Relaxed structures from a DFT study of gaseous MoO2Cl(OEt); name: chloro(ethoxo)dioxomolybdenum

They can include metastable forms and fragments. An ion may have rearranged or come apart. Learned potentials proposed many of the starting structures.

The neutral form of MoO2Cl(OEt) (2 C, 1 Cl, 5 H, 1 Mo and 3 O atoms, singlet), relaxed in ωB97X-D3(BJ):
12
pbc="F F F"
Mo -1.336 1.296 0.44
O -0.121 2.051 1.301
O -2.341 2.464 -0.193
Cl -2.491 -0.077 1.82
C 0.95 -1.192 0.176
C 0.702 -0.282 -1.011
O -0.592 0.33 -0.938
H 1.916 -1.692 0.065
H 0.17 -1.954 0.245
H 0.973 -0.622 1.109
H 0.721 -0.839 -1.95
H 1.449 0.516 -1.063

The cation of MoO2Cl(OEt) (2 C, 1 Cl, 5 H, 1 Mo and 3 O atoms, charge +1, doublet), relaxed in ωB97X-D3(BJ):
12
pbc="F F F"
Mo -1.208 1.276 0.866
O -2.234 -0.002 1.051
O -0.176 1.238 2.152
Cl -2.296 3.19 0.74
C 0.79 -1.308 -0.056
C 0.692 -0.204 -1.062
O -0.083 0.863 -0.778
H 1.456 -2.088 -0.426
H -0.194 -1.751 0.128
H 1.191 -0.933 0.891
H 0.388 -0.516 -2.103
H 1.674 0.234 -1.404

The anion of MoO2Cl(OEt) (2 C, 1 Cl, 5 H, 1 Mo and 3 O atoms, charge -1, doublet), relaxed in ωB97X-D3(BJ):
12
pbc="F F F"
Mo -1.355 1.322 0.612
O -0.315 1.442 1.965
O -1.403 2.672 -0.434
Cl -3.509 0.475 1.155
C 1.325 -1.062 0.085
C 0.384 -0.418 -0.927
O -0.911 -0.276 -0.406
H 2.333 -1.174 -0.332
H 0.95 -2.05 0.367
H 1.379 -0.446 0.986
H 0.326 -1.041 -1.832
H 0.794 0.557 -1.238
